Relaxed surfaces of SOF2 (Pmn21)

Miller indices refer to the conventional cell with roughly a = 5.2 Å, b = 6.2 Å, c = 4.3 Å. A slab's termination, or an adsorbate's site, needn't be the most stable one. Unless it was free, the lattice is the bulk crystal's, which may come from another functional.

A (010) slab (12 F, 6 O and 6 S atoms), relaxed in r2SCAN+rVV10:
24
Lattice="4.0643 0 0 0 5.1026 0 0 0 29.4749" pbc="T T F"
F 1.44 1.156 6.766
F 1.44 3.947 6.766
S 2.063 0 7.672
O 3.348 2.551 8.688
O 1.285 0 8.875
S 0.011 2.551 9.92
F 3.409 1.394 10.795
F 3.409 3.709 10.795
F 1.385 1.156 12.749
F 1.385 3.946 12.749
S 2.052 0 13.624
O 3.357 2.551 14.617
O 1.325 0 14.858
S 0.02 2.551 15.851
F 3.417 1.395 16.726
F 3.417 3.708 16.726
F 1.377 1.157 18.679
F 1.377 3.945 18.679
S 2.043 0 19.554
O 3.317 2.551 20.6
O 1.316 0 20.787
S 0.031 2.551 21.803
F 3.472 1.396 22.709
F 3.472 3.707 22.709

A (010) slab (12 F, 6 O and 6 S atoms), relaxed in r2SCAN+rVV10:
24
Lattice="4.0643 0 0 0 5.1026 0 0 0 31.6629" pbc="T T F"
O 3.443 2.551 6.724
S 0.042 2.551 7.981
F 3.408 1.391 8.846
F 3.408 3.712 8.846
F 1.383 1.156 10.856
F 1.383 3.946 10.856
S 2.046 0 11.735
O 3.348 2.551 12.744
O 1.315 0 12.966
S 0.014 2.551 13.976
F 3.414 1.395 14.853
F 3.414 3.708 14.853
F 1.381 1.157 16.81
F 1.381 3.946 16.81
S 2.046 0 17.686
O 3.347 2.551 18.697
O 1.316 0 18.919
S 0.014 2.551 19.928
F 3.415 1.395 20.806
F 3.415 3.708 20.806
F 1.376 1.16 22.817
F 1.376 3.942 22.817
S 2.074 0 23.681
O 1.411 0 24.939

A (110) slab (12 F, 6 O and 6 S atoms), relaxed in r2SCAN+rVV10:
24
Lattice="4.0643 0 0 0 7.8338 0 0 0 23.7596" pbc="T T F"
F 1.435 2.227 6.722
F 3.525 5.144 6.876
O 3.343 7.549 6.964
S 0.009 6.485 7.572
S 2.077 2.197 8.182
F 1.44 3.616 8.577
O 1.318 1.23 8.914
F 3.323 6.17 8.947
O 3.338 2.803 10.842
F 1.306 5.454 10.794
F 3.469 0.398 11.035
S 0.001 1.794 11.549
S 2.033 5.328 12.21
F 1.437 6.724 12.724
O 1.306 4.319 12.918
F 3.338 1.669 12.966
F 1.291 0.953 14.813
O 3.351 5.893 14.846
F 3.472 3.506 15.183
S 0.045 4.925 15.578
S 2.041 0.637 16.188
O 1.311 7.407 16.795
F 1.493 1.979 16.884
F 3.468 4.896 17.038

A (120) slab (20 F, 10 O and 10 S atoms), relaxed in r2SCAN+rVV10:
40
Lattice="4.0643 0 0 0 11.81 0 0 0 27.1978" pbc="T T F"
F 1.424 2.633 6.698
O 3.33 0.492 7.722
F 1.42 4.633 7.862
S 2.059 3.181 8.056
F 3.52 10.015 8.467
S 0.015 11.514 8.645
O 1.299 2.572 9.105
F 1.444 7.352 9.221
F 3.362 11.698 10.059
O 3.338 4.907 10.238
F 1.439 9.278 10.514
S 2.071 7.807 10.616
F 3.446 2.753 11.323
S 0.003 4.231 11.266
O 1.301 7.139 11.619
F 1.34 0.191 11.976
F 3.363 4.662 12.633
O 3.341 9.535 12.829
S 2.038 0.605 13.35
F 1.414 2.08 13.316
S 0.005 8.844 13.848
F 3.446 7.368 13.882
O 1.308 11.723 14.368
F 1.331 4.786 14.565
F 3.372 9.258 15.222
O 3.334 2.309 15.578
S 2.035 5.218 15.932
F 1.414 6.695 15.875
S 0.039 1.642 16.582
F 3.471 0.171 16.684
O 1.306 4.542 16.96
F 1.33 9.561 17.138
F 3.476 2.097 17.977
O 3.331 6.877 18.093
S 2.047 9.745 18.553
F 1.488 11.243 18.731
S 0.027 6.267 19.142
F 3.452 4.815 19.335
O 1.298 8.956 19.476
F 3.456 6.816 20.5

A (121) slab (20 F, 10 O and 10 S atoms), relaxed in r2SCAN+rVV10 with the first 17 atoms held:
40
Lattice="6.5234 0 0 -1.459 8.7039 0 0 0 26.1808" pbc="T T F"
O 2.436 5.253 10.8
F 2.22 2.137 11.142
F 1.491 7.182 11.883
F 4.03 1.084 12.126
S 1.981 5.677 12.09
S 2.711 1.829 12.63
F 3.3 6.129 12.868
O -0.096 2.93 12.971
O 3.165 3.088 13.14
F 4.752 8.519 13.313
F 5.482 4.86 14.054
S -0.551 3.355 14.261
F 0.038 7.466 14.297
S -1.281 8.211 14.801
F 0.768 3.807 15.039
O 3.895 0.608 15.142
O 0.633 0.766 15.311
F 0.804 7.064 6.708
F 2.429 5.721 7.668
S 1.166 6.56 8.173
O 4.951 7.633 8.605
F 4.763 4.526 8.887
O 1.703 7.694 8.856
F 5.373 0.892 9.567
F 0.096 3.484 9.794
S 4.403 8.094 9.835
S 5.276 4.147 10.337
F -0.858 8.589 10.71
O -0.836 5.378 10.946
F 2.34 6.175 15.423
S 3.361 0.877 16.438
F 2.836 2.386 16.4
F 4.014 4.962 16.483
S 2.662 5.707 16.895
O -0.116 6.81 17.31
F 4.622 1.268 17.352
O 3.093 6.887 17.588
F -1.033 8.691 18.513
S -0.65 7.149 18.59
F 0.624 7.426 19.526

A (201) slab (24 F, 12 O and 12 S atoms), relaxed in r2SCAN+rVV10 with the first 20 atoms held:
48
Lattice="5.9441 0 0 0 9.5974 0 0 0 27.4438" pbc="T T F"
F 0.979 5.964 11.122
S 4.089 8.99 11.374
F 4.965 7.812 12
O 3.087 5.295 12.067
F 4.965 2.887 12.202
S 1.855 5.913 12.455
O 2.857 2.217 13.147
F 0.979 4.735 13.081
F 0.979 9.407 13.282
S 4.089 2.835 13.535
F 4.965 1.657 14.161
O 3.087 8.737 14.228
F 4.965 6.329 14.363
S 1.855 9.355 14.616
F 0.979 8.177 15.242
O 2.857 5.659 15.308
F 0.979 3.252 15.443
S 4.089 6.277 15.696
F 4.965 5.099 16.322
O 3.087 2.582 16.388
F 1.01 8.61 6.755
F 4.856 5.277 7.624
O 3.031 7.858 7.841
S 1.777 8.465 8.144
F 0.827 7.276 8.644
F 1.119 2.265 8.711
O 2.887 4.787 8.925
S 4.173 5.395 9.053
F 5.118 4.26 9.693
O 3.085 1.755 10.005
F 4.884 8.966 10.002
S 1.816 2.399 10.134
F 0.854 1.29 10.801
O 2.82 8.387 11.101
F 5.021 0.077 16.552
S 1.866 3.236 16.751
F 0.974 2.091 17.448
F 0.971 6.74 17.703
O 2.949 9.221 17.685
S 4.182 0.327 17.87
F 4.998 3.809 18.727
O 3.056 6.182 18.773
F 5.099 8.928 18.751
S 1.833 6.878 19.025
O 2.892 3.059 19.639
F 0.917 5.832 19.839
S 4.116 3.673 20.04
F 5.02 2.479 20.624

A (021) slab (20 F, 10 O and 10 S atoms), relaxed in r2SCAN+rVV10 with the first 15 atoms held:
40
Lattice="5.1026 0 0 0 10.0701 0 0 0 25.2148" pbc="T T F"
O 0 7.542 10.863
S 2.551 9.184 10.903
F 1.395 0.168 11.218
F 3.708 0.168 11.218
F 1.157 2.964 11.598
F 3.946 2.964 11.598
O 2.551 5.765 11.876
S 0 2.944 12.698
O 0 4.261 13.262
S 2.551 5.903 13.302
F 1.395 6.957 13.617
F 3.708 6.957 13.617
F 1.157 9.753 13.997
F 3.946 9.753 13.997
O 2.551 2.484 14.275
F 1.156 9.645 6.75
F 3.946 9.645 6.75
O 2.551 2.472 7.023
S 0 9.591 7.837
S 2.551 2.528 8.441
O 0 0.804 8.472
F 1.393 3.571 8.85
F 3.709 3.571 8.85
F 1.155 6.419 9.078
F 3.948 6.419 9.078
O 2.551 9.034 9.485
S 0 6.291 10.154
S 0 9.527 15.058
S 2.551 2.285 15.687
O 0 0.646 15.861
F 1.396 3.244 16.265
F 3.706 3.244 16.265
F 1.159 6.107 16.277
F 3.943 6.107 16.277
O 2.551 8.913 16.698
S 0 5.905 17.341
O 0 7.098 18.136
S 2.551 8.902 18.126
F 1.397 9.908 18.573
F 3.706 9.908 18.573

A (111) slab (16 F, 8 O and 8 S atoms), relaxed in r2SCAN+rVV10 with the first 13 atoms held:
32
Lattice="6.5234 0 0 2.5322 6.7408 0 0 0 25.1611" pbc="T T F"
F 4.03 3.752 10.874
S 2.711 4.62 11.111
O 6.427 5.772 11.08
O 3.165 5.976 11.188
F 2.95 1.207 11.484
S 5.972 6.59 12.164
F 6.211 2.933 12.407
F 4.759 0.527 12.754
F 1.497 2.253 13.678
S 6.702 3.12 13.914
O 3.895 4.273 13.883
O 7.156 4.476 13.992
F 2.95 6.448 14.287
F 4.838 6.206 6.59
F 6.521 5.276 7.882
S 5.194 6.129 8.136
O 6.413 0.519 8.279
O 3.115 0.692 8.505
F 5.377 2.695 8.46
S 5.853 1.396 9.251
F 2.203 4.424 9.633
F 7.107 2.165 9.914
S 3.33 5.053 14.935
F 3.754 1.345 15.159
F 4.589 5.682 15.737
F 5.366 0.468 16.583
S 4.032 1.35 16.708
O 1.295 2.598 16.747
O 4.495 2.668 17.024
F 6.723 4.675 17.318
S 7.25 3.28 17.865
F 1.968 3.957 18.63

A (101) slab (16 F, 8 O and 8 S atoms), relaxed in r2SCAN+rVV10 with the first 16 atoms held:
32
Lattice="5.9441 0 0 0 6.5234 0 0 0 24.5785" pbc="T T F"
F 0.979 0.312 9.979
F 4.965 3.574 9.979
O 2.857 2.629 10.649
O 3.087 5.89 10.649
S 4.089 3.083 11.22
S 1.855 6.345 11.22
F 4.965 1.764 11.42
F 0.979 5.026 11.42
F 0.979 2.844 13.158
F 4.965 6.106 13.158
O 3.087 1.899 13.828
O 2.857 5.161 13.828
S 1.855 2.354 14.399
S 4.089 5.616 14.399
F 0.979 1.035 14.599
F 4.965 4.297 14.599
F 4.804 0.847 6.388
F 1.14 4.109 6.388
O 3.067 3.234 7.545
O 2.877 6.496 7.545
S 4.178 0.5 7.802
S 1.766 3.762 7.802
F 0.815 2.477 8.007
F 5.129 5.739 8.007
F 4.938 2.064 16.326
F 1.006 5.326 16.326
O 2.909 1.174 17.273
O 3.035 4.436 17.273
S 4.17 1.726 17.66
S 1.774 4.988 17.66
F 5.106 0.454 17.99
F 0.838 3.716 17.99

A (011) slab (16 F, 8 O and 8 S atoms), relaxed in r2SCAN+rVV10 with the first 16 atoms held:
32
Lattice="5.1026 0 0 0 7.2007 0 0 0 25.4727" pbc="T T F"
O 2.551 5.37 10.155
F 1.157 2.636 10.826
F 3.946 2.636 10.826
F 1.395 7.074 11.399
F 3.708 7.074 11.399
S 2.551 5.975 11.453
S 0 2.984 11.87
O 0 4.413 11.963
O 2.551 3.076 13.51
F 1.157 0.342 14.181
F 3.946 0.342 14.181
S 2.551 3.681 14.808
F 1.395 4.78 14.754
F 3.708 4.78 14.754
S 0 0.69 15.225
O 0 2.119 15.318
O 2.551 0.797 6.628
F 1.156 5.242 7.205
F 3.946 5.242 7.205
S 2.551 1.294 7.957
F 1.393 2.409 8.026
F 3.71 2.409 8.026
S 0 5.393 8.276
O 0 6.775 8.657
O 2.551 0.754 17.002
F 1.16 5.103 17.531
F 3.942 5.103 17.531
S 2.551 1.168 18.363
F 1.394 2.272 18.499
F 3.709 2.272 18.499
S 0 5.255 18.597
O 0 6.637 18.977
